Relaxed structures: amorphous Y0.7Ti0.3O1.2N0.3 on GaN

The learned potential PET-MAD made the insulator by melting and quenching. DFT then relaxed each cell, the stacks only partly.

A cell of the glass alone (12 N, 48 O, 12 Ti and 28 Y atoms), relaxed in r2SCAN:
100
Lattice="11.2811 -0.2423 0.2182 -0.2423 11.6086 -0.1033 0.2182 -0.1033 10.91" pbc="T T T"
Y 7.793 6.667 0.177
O 1.4 10.615 0.282
O 8.554 8.765 0.361
Y 0.034 0.684 0.563
O 3.724 1.326 0.695
O 6.131 10.133 0.883
Y 8.328 2.823 0.967
O 1.144 7.438 1.232
Y 10.597 8.406 1.172
Ti 2.976 10.901 1.166
Y 0.231 5.368 1.297
Y 8.196 10.744 1.45
O 9.586 6.438 1.663
Y 5.351 4.842 1.752
O 3.632 9.228 1.785
O 10.419 10.38 2.074
O 9.183 1.175 2.195
O 2.031 4.221 2.164
O 6.673 6.577 2.283
O 9.941 3.744 2.409
Y 2.81 2.164 2.616
O 7.153 3.7 2.666
Y 5.83 8.792 2.664
O 0.49 1.698 2.823
N 2.681 -0.049 2.855
Y 2.411 7.78 2.956
O 4.698 3.158 3.058
Y 8.289 5.52 3.223
O 3.853 5.981 3.197
O 7.969 9.107 3.16
Ti 10.164 2.227 3.546
O 5.572 10.833 3.733
Y 0.275 11.119 3.674
O 1.002 6.04 3.813
Ti 2.446 4.868 3.851
Ti 6.139 3.183 4.271
O 4.469 8.239 4.428
O 1.63 9.195 4.394
Y 3.518 10.487 4.448
O 2.472 3.216 4.679
Ti 8.606 8.585 4.816
O 7.826 2.158 4.854
N 5.995 4.867 5.014
O 10.2 0.659 5.115
N 10.415 3.289 5.142
Ti 4.749 6.403 5.068
N 8.681 6.629 5.097
N 10.156 9.571 5.146
Y 6.619 0.303 5.548
O 5.242 2.062 5.588
Y 10.723 5.623 5.584
O 1.97 0.078 5.69
N 3.222 5.626 5.752
Y 1.02 2.08 5.908
N 7.64 9.774 6.016
Ti 9.245 10.891 6.173
Ti 9.104 2.43 6.286
O 4.622 10.832 6.417
Y 0.659 9.381 6.501
Y 4.138 3.622 6.741
O 5.627 7.013 6.683
Y 7.435 5.763 6.864
O 10.738 7.36 6.87
Y 5.686 9.087 7.173
O 8.476 3.84 7.268
O 0.438 5.098 7.256
Ti 2.155 5.912 7.344
N 8.253 0.841 7.416
Y 3.333 0.396 7.639
O 10.669 1.864 7.607
N 2.347 2.417 7.681
O 10.197 10.602 7.708
O 1.754 7.594 7.932
O 5.874 4.538 8.067
O 1.898 10.358 8.082
N 2.999 4.966 8.584
Ti 9.555 0.822 8.814
Y 0.287 3.461 8.888
Y 10.775 6.51 8.853
O 8.555 6.824 8.879
N 4.971 1.69 9
Y 7.097 2.983 9.036
O 4.369 8.281 9.021
O 6.827 9.483 9.021
Y 9.107 9.297 9.221
Y 4.833 6.007 9.342
Y 2.254 8.988 9.578
O 9.368 2.48 9.754
Y 3.249 2.989 9.936
O 11.151 8.369 9.903
O 4.283 10.577 10.21
Ti 5.638 9.1 10.322
N 9.746 -0.278 10.387
O 11.187 4.958 10.354
Ti 5.359 0.722 10.468
O 1.199 2.391 10.605
O 6.972 1.469 10.896
O 7.373 4.417 10.854
O 4.433 4.542 10.892
O 5.922 7.35 10.888

A cell of the glass alone (12 N, 48 O, 12 Ti and 28 Y atoms), relaxed in r2SCAN:
100
Lattice="11.4892 -0.0455 -0.0779 -0.0455 11.1061 0.1296 -0.0779 0.1296 11.4581" pbc="T T T"
O 11.227 6.491 0.106
O 2.506 7.395 0.376
Ti 5.583 1.999 0.461
N 1.127 4.222 0.57
O 3.747 2.045 0.842
Y 1.999 10.792 0.752
O 9.786 0.883 0.979
N 6.563 0.568 1.151
Y 11.276 2.514 1.241
O 5.054 5.97 1.174
O 6.557 3.329 1.286
Y 9.466 7.275 1.327
Ti 6.966 9.866 1.27
Y 4.285 8.082 1.462
Y 1.292 6.11 1.746
O 0.472 9.775 1.897
Y 8.283 2.087 2.066
O 8.567 9.269 2.069
O 3.315 9.903 2.31
O 7.844 6.488 2.491
Y 2.834 2.978 2.725
O 5.94 9.179 2.666
O 9.961 3.286 2.775
O 11.214 7.196 2.845
N 1.132 1.466 2.89
Y 10.279 10.542 2.892
Y 6.23 5.045 2.977
O 2.897 7.141 3.117
O 1.409 4.568 3.486
Y 1.65 8.939 3.527
O 8.747 0.727 3.687
O 4.244 4.246 3.915
Y 7.482 8.157 3.972
Y 4.727 10.595 4.059
O 3.517 1.492 4.268
Ti 1.62 0.784 4.522
O 6.919 3.401 4.461
Ti 10.704 7.283 4.631
Y 11.124 3.661 4.671
O 9.515 8.679 4.667
O 0.241 10.48 4.715
O 6.414 6.378 4.831
Y 2.81 5.667 4.852
O 2.883 10.001 5.015
O 6.229 0.88 5.054
Ti 8.032 1.59 5.104
N 10.077 5.763 5.368
Y 4.997 2.712 5.464
O 0.901 7.565 5.526
O 6.136 9.275 5.462
O 9.171 2.972 5.563
O 0.814 1.905 5.723
Y 7.992 4.949 5.998
N 1.751 4.564 6.595
O 3.661 6.832 6.556
N 8.61 0.741 6.663
Y 5.701 7.556 6.733
Y 2.378 8.658 6.84
Y 10.904 10.843 6.821
O 10.789 3.721 7.151
Y 6.501 10.775 7.162
O 4.841 4.129 7.259
Y 11.391 5.816 7.378
O 7.452 6.54 7.365
N 5.088 1.311 7.549
O 1.479 10.496 7.488
Ti 9.408 2.349 7.558
Ti 1.118 3.159 7.649
O 4.346 9.465 7.812
O 8.103 3.721 7.888
O 11.127 1.447 8.076
Y 3.048 5.557 8.33
Y 3.19 0.189 8.383
Ti 4.728 2.8 8.516
N 2.819 2.433 8.565
O 6.721 9 8.596
O 10.246 9.902 8.661
N 1.569 7.465 8.754
O 10.05 6.312 9.029
N 0.942 4.431 9.225
O 8.907 1.752 9.346
Y 7.946 7.238 9.315
Ti 5.099 8.998 9.675
N 4.48 7.246 9.754
Y 10.931 8.207 9.811
Y 10.522 0.493 9.981
Y 7.923 3.559 10
O 4.077 4.508 10.122
O 5.898 2.463 10.151
Ti 2.363 8.403 10.228
O 6.916 5.592 10.384
N 3.599 9.952 10.411
Y 2.282 3.152 10.634
Ti 11.298 4.964 10.605
O 0.972 9.615 10.642
Ti 5.151 5.817 10.827
O 9.029 8.318 10.898
O 0.846 1.455 11.101
O 9.874 3.887 11.076
O 6.046 9.01 11.438

A cell of the glass alone (12 N, 48 O, 12 Ti and 28 Y atoms), relaxed in r2SCAN:
100
Lattice="11.523 0.2717 0.1975 0.2717 11.6978 -0.1883 0.1975 -0.1883 10.6132" pbc="T T T"
O 4.239 11.422 0.211
Y 2.164 0.794 0.314
O 10.107 1.146 0.414
O 8.758 7.369 0.385
O 7.987 3.657 0.519
N 7.042 9.818 0.609
Y 8.433 11.633 0.567
O 10.875 5.569 0.714
Ti 4.46 4.082 0.806
O 2.813 4.98 0.761
N 1.037 10.687 1.04
Ti 1.441 8.818 1.064
Y 6.991 6.136 1.231
N 11.125 8.404 1.533
Y 1.046 4.294 1.787
Y 5.535 10.909 1.782
O 6.62 0.823 1.955
Ti 10.247 6.682 2.086
O 10.731 3.201 2.347
Y 7.141 2.806 2.406
N 5.458 4.181 2.46
N 2.518 8.523 2.533
O 9.596 11.235 2.532
Y 10.975 1.042 2.627
O 1.673 1.125 2.641
O 8.63 5.84 2.798
O 6.231 7.314 2.819
Ti 10.428 9.615 2.883
O 2.52 3.638 3.293
N 11.425 6.069 3.321
Y 2.151 10.706 3.261
O 4.288 10.541 3.574
O 9.04 8.759 3.696
Ti 4.149 4.283 3.823
Y 4.475 8.162 3.786
Y 9.798 4.407 4.11
O 3.839 6.031 4.101
N 11.714 9.926 4.206
O 8.137 2.995 4.292
Y 1.318 7.316 4.322
Y 7.688 7.149 4.516
Y 1.623 2.315 4.785
O 6.198 9.237 5.048
O 6.526 0.436 5.063
N 11.41 0.988 5.108
Y 8.116 10.371 5.095
Y 4.991 11.21 5.535
N 4.407 3.542 5.574
O 11.288 3.781 5.58
O 3.157 8.129 5.601
O 9.109 5.7 5.739
Ti 11.601 11.064 5.738
O 1.691 5.74 5.852
O 3.061 0.986 6.011
Y 6.938 2.425 6.037
O 11.156 7.832 6.028
O 6.19 6.551 6.175
O 1.854 10.565 6.183
Y 3.81 5.877 6.349
O 8.352 8.36 6.482
O 9.889 10.511 6.529
Y 11.305 5.654 6.843
Y 10.511 2.285 7.011
O 8.577 1.255 7.136
O 1.519 2.432 7.201
Ti 3.785 2.643 7.191
Y 5.948 8.533 7.242
Ti 10.105 8.59 7.216
O 7.031 10.72 7.324
Y 7.905 6.017 7.545
O 4.458 10.255 7.522
Ti 1.851 0.396 7.582
O 5.464 1.882 7.682
O 7.584 3.895 7.659
Y 2.549 8.932 7.68
O 11.451 0.595 8.031
O 4.09 7.352 8.032
Ti 8.51 11.428 8.031
N 3.327 4.134 8.219
O 9.919 6.941 8.237
O 11.715 9.001 8.413
O 10.933 3.776 8.6
O 3.15 1.213 8.714
Ti 1.486 3.603 8.737
O 1.141 5.454 8.744
O 7.042 7.678 8.924
O 2.091 10.878 8.898
Y 5.114 0.129 9.126
N 9.279 10.109 9.289
Y 6.71 3.054 9.431
O 7.35 0.743 9.556
Y 3.463 6.036 9.636
Y 11.522 10.889 9.642
Y 11.354 7.206 9.899
O 2.052 7.787 10.054
Ti 8.161 8.609 10.059
N 5.631 5.005 10.348
O 1.237 2.727 10.395
O 4.97 2.27 10.63
Y 10.347 3.212 10.729

A cell of the glass alone (12 N, 48 O, 12 Ti and 28 Y atoms), relaxed in r2SCAN:
100
Lattice="11.1692 0.2328 -0.272 0.2328 11.4022 -0.5709 -0.272 -0.5709 11.1421" pbc="T T T"
Y 9.644 8.972 -0.355
Ti 9.516 4.04 -0.346
O 2.582 5.836 -0.294
O 5.474 5.08 -0.237
O 2.739 9.938 -0.15
O 8.254 10.832 -0.156
O 5.521 10.968 -0.216
O 1.305 1.497 -0.012
O 4.973 7.543 -0.01
N 11.235 4.781 0.205
O 3.733 2.612 0.326
N 9.578 2.454 0.482
N 0.337 7.393 0.794
O 6.456 2.044 1.004
O 8.411 4.957 0.961
O 8.381 7.744 1.091
Y 4.63 9.437 1.087
Y 6.667 6.291 1.27
Y 1.115 9.825 1.458
Ti 6.91 0.261 1.587
Y 0.45 2.391 1.845
Y 10.1 6.314 1.872
Y 2.353 6.609 1.957
O 10.183 9.88 2.076
O 6.423 10.18 2.149
Y 7.99 3.111 2.316
Y 4.298 3.166 2.386
O 6.118 4.476 2.625
O 4.252 7.792 2.636
O 3.361 10.385 2.712
O 0.664 0.412 2.771
Y 8.257 9.05 2.898
O 3.481 5.157 3.065
O 1.793 8.413 3.134
N 7.789 0.862 3.175
O 10.083 2.755 3.282
O 2.092 2.885 3.312
O 0.768 5.89 3.366
O 6.997 7.105 3.546
O 9.599 7.489 3.728
Y 10.061 0.409 3.848
O 4.538 1.558 3.771
Ti 3.507 8.963 3.98
Y 2.348 0.917 4.256
Y 5.252 5.795 4.271
N 8.668 4.81 4.386
Y 5.999 0.226 4.533
Y 1.998 4.698 4.709
Y 0.389 8.005 4.692
O 4.987 9.974 4.818
Ti 9.931 3.595 4.901
Ti 8.364 6.543 4.93
O 10.54 10.189 5.039
O 7.595 9.457 5.138
O 4.354 7.581 5.26
O 0.45 0.97 5.386
O 2.399 9.411 5.527
O 4.045 4.461 5.66
Ti 6.028 8.501 5.772
O 1.635 6.658 5.996
O 9.263 2.496 6.231
O 0.16 4.099 6.15
N 6.758 6.442 6.243
O 2.908 1.029 6.449
O 5.822 1.113 6.537
N 9.494 7.238 6.472
Y 9.209 9.669 6.718
Y 4.402 10.951 6.805
Y 4.246 2.749 6.909
Y 0.88 -0.249 7.098
Y 3.189 7.877 7.181
N 5.553 9.045 7.396
Y 7.625 1.955 7.546
Y 0.226 6.012 7.527
Ti 10.601 3.105 7.744
Ti 5.996 5.496 7.697
O 11.084 10.215 7.822
O 6.134 3.607 7.854
Ti 8.511 6.935 8.137
O 4.298 6.122 8.345
N 2.634 10.084 8.297
O 8.105 0.009 8.52
N 0.401 1.497 8.539
O 1.509 7.48 8.712
O 8.294 8.669 8.703
O 0.533 4.278 8.839
O 3.554 3.158 8.941
N 9.162 2.885 8.964
O 7.095 5.963 8.99
Y 6.708 10.243 9.118
O 4.946 0.495 9.231
N 9.926 6.507 9.241
Ti 1.269 9.206 9.281
Y 10.156 0.6 9.831
Y 1.732 2.853 10.069
Ti 4.012 5.639 10.154
Y 5.22 2.435 10.254
O 10.998 9.856 10.344
Ti 0.225 5.57 10.598
Y 3.111 -0.138 10.716

A cell of the glass alone (12 N, 48 O, 12 Ti and 28 Y atoms), relaxed in r2SCAN:
100
Lattice="11.0689 0.1517 -0.0311 0.1517 11.4248 0.1427 -0.0311 0.1427 11.2176" pbc="T T T"
N 7.088 1.039 0.031
O 5.239 9.584 0.346
O 1.165 6.486 0.447
Ti 2.221 1.71 0.5
N 0.936 3.672 0.736
Y 6.863 7.906 0.742
O 3.518 3.078 0.908
O 6.484 3.741 0.894
Ti 2.516 4.612 0.867
O 2.364 9.302 1.018
Ti 10.398 2.636 1.085
Y 10.153 5.77 1.154
Y 0.392 10.563 1.473
Y 5.297 1.951 1.575
Y 7.987 10.999 1.824
N 2.414 0.621 1.935
N 9.853 1.036 1.871
O 9.733 9.531 2.136
O 8.238 6.334 2.292
Y 1.945 7.562 2.321
Y 4.085 10.175 2.449
O 2.868 5.419 2.592
O 9.898 3.842 2.719
Y 7.576 4.269 2.749
O 5.895 11.491 2.656
O 6.939 8.885 2.839
O 11.041 6.723 2.937
O 7.44 2.111 3.185
O 1.219 9.386 3.434
O 3.916 8.189 3.522
N 4.502 2.698 3.643
Y 9.191 8.058 3.564
Y 9.558 1.79 4.022
Ti 3.582 4.229 3.97
Y 2.632 1.332 4.136
Y 0.121 4.794 4.429
Y 6.119 1.13 4.64
Ti 6.165 8.96 4.599
O 4.084 11.096 4.623
O 0.518 0.511 4.769
O 2.031 3.524 4.792
O 7.092 4.638 4.86
O 9.928 9.681 5.036
Ti 0.576 10.034 4.963
O 6.872 10.439 5.301
N 4.304 5.151 5.432
N 7.288 7.739 5.389
O 9.72 6.263 5.458
Y 3.278 7.425 5.524
O 8.294 1.071 5.632
O 10.338 3.209 5.559
Ti 7.897 6.018 5.731
O 1.435 6.115 5.779
O 4.854 8.801 6.126
N 1.639 9.213 6.358
O 2.869 1.258 6.516
O 6.006 2.567 6.505
Ti 5.665 4.384 6.511
Y 0.602 1.713 6.809
Y 8.607 10.407 6.845
Y 3.647 10.576 6.794
Y 2.6 4.697 7.05
Y 8.191 2.478 7.284
N 6.992 5.62 7.315
Y 10.963 6.974 7.261
O 3.967 6.65 7.637
Y 6.147 7.828 7.628
O 10.069 8.918 7.679
O 10.815 11.418 7.666
Ti 0.778 9.707 8.008
O 4.523 4.153 8.134
O 1.818 2.988 8.241
O 10.187 2.57 8.333
O 8.053 0.588 8.395
Y 3.83 1.9 8.447
O 9.852 5.573 8.522
N 7.5 9.198 8.543
O 1.356 5.713 8.591
O 2.219 10.626 8.626
O 4.861 11.229 8.55
O 7.204 3.386 9.17
O 0.787 8.172 9.209
Ti 4.461 5.924 9.287
Y 0.2 3.922 9.501
Y 7.961 5.468 9.457
Y 9.906 0.797 9.592
O 3.478 7.865 9.832
Y 6.674 10.89 9.797
O 6.041 6.643 9.919
Y 9.4 8.781 9.864
Ti 1.933 6.923 9.987
N 3.18 5.347 10.438
Y 3.394 10.042 10.401
O 3.314 1.071 10.461
O 10.689 10.404 10.588
Ti 7.491 2.907 10.908
O 8.774 6.976 10.93
O 0.409 1.498 11.002
N 9.251 3.747 11.106
O 7.915 9.73 11.291

A cell of the glass alone (12 N, 48 O, 12 Ti and 28 Y atoms), relaxed in r2SCAN:
100
Lattice="11.5939 0.1831 -0.0445 0.1831 11.3799 0.0291 -0.0445 0.0291 11.2825" pbc="T T T"
Y 4.802 9.176 0.113
O 6.823 10.212 0.119
Y 0.283 4.159 0.166
Ti 1.814 7.126 0.214
O 6.585 1.873 0.404
Y 2.839 1.377 0.499
O 0.44 1.393 0.583
N 0.127 6.402 0.646
O 2.244 3.543 0.706
Ti 8.491 2.45 0.872
O 7.673 4.102 1.019
O 8.712 6.648 1.019
N 6.075 7.44 1.09
O 3.039 6.292 1.287
O 1.494 8.668 1.345
Y 8.076 8.767 1.29
O 10.225 3.609 1.426
O 5.086 4.851 1.395
Y 0.246 10.642 1.467
Ti 4.814 6.69 2.118
O 10.102 9.478 2.09
O 3.994 2.108 2.266
O 4.203 8.641 2.347
Y 5.98 3.01 2.37
O 2.278 11.038 2.377
N 8.265 1.861 2.577
Y 9.023 5.085 2.613
Y 11.457 7.741 2.593
Y 2.788 4.033 2.786
Ti 10.964 2.46 2.878
Ti 2.673 9.377 3.087
O 7.345 9.747 3.092
N 11.022 0.668 3.188
Y 9.08 11.156 3.419
N 1.025 2.856 3.548
O 10.508 6.221 3.713
O 7.168 4.642 3.799
O 5.219 6.736 3.937
O 1.194 8.678 3.998
Y 1.816 0.835 4.227
O 10.027 3.53 4.193
O 1.956 5.524 4.178
Y 5.834 8.926 4.293
O 4.393 3.834 4.37
N 3.497 9.951 4.716
Y 0.12 4.615 4.978
Y 8.175 3.111 5.194
Ti 6.59 5.915 5.219
O 7.55 7.418 5.35
O 6.367 1.814 5.392
O 9.09 11.114 5.515
Ti 4.722 2.565 5.639
Y 3.248 5.468 5.905
O 1.001 11.331 5.875
N 3.456 1.281 6.085
O 5.935 10.22 6.121
Y 1.589 9.087 6.189
Ti 4.159 10.76 6.289
N 7.609 4.901 6.46
Y 10.565 0.454 6.747
O 10.611 5.516 6.728
O 5.228 6.334 6.651
Y 7.299 0.262 6.839
O 8.759 2.011 6.978
O 1.687 4.135 6.987
O 4.472 3.615 7.116
Y 8.907 6.652 7.114
N 2.265 7.076 7.116
N 3.296 9.847 7.625
O 11.632 9.951 7.748
Y 2.656 2.381 8.005
Y 6.103 4.793 8.105
Y 0.712 5.807 8.166
Y 4.098 7.714 8.292
O 8.9 10.464 8.299
O 10.982 1.915 8.391
O 10.561 7.713 8.617
Y 9.272 3.29 8.727
O 6.408 0.307 8.971
Ti 10.341 9.598 9.059
O 8.068 5.92 9.196
O 7.043 3.16 9.25
O 5.957 8.871 9.333
O 1.612 1.101 9.541
Y 2.088 10.26 9.473
O 10.723 4.811 9.614
O 5.079 5.931 9.666
Ti 7.292 9.996 9.701
N 4.193 2.586 9.905
Ti 5.922 1.888 9.977
Ti 11.298 1.198 10.104
O 1.862 5.617 10.084
O 2.935 8.241 10.219
N 11.366 10.703 10.317
Y 9.823 6.739 10.43
O 8.859 8.905 10.363
O 9.524 1.979 10.592
Y 3.671 4.672 10.823
O 3.532 10.867 10.992
Y 6.802 5.788 11.168
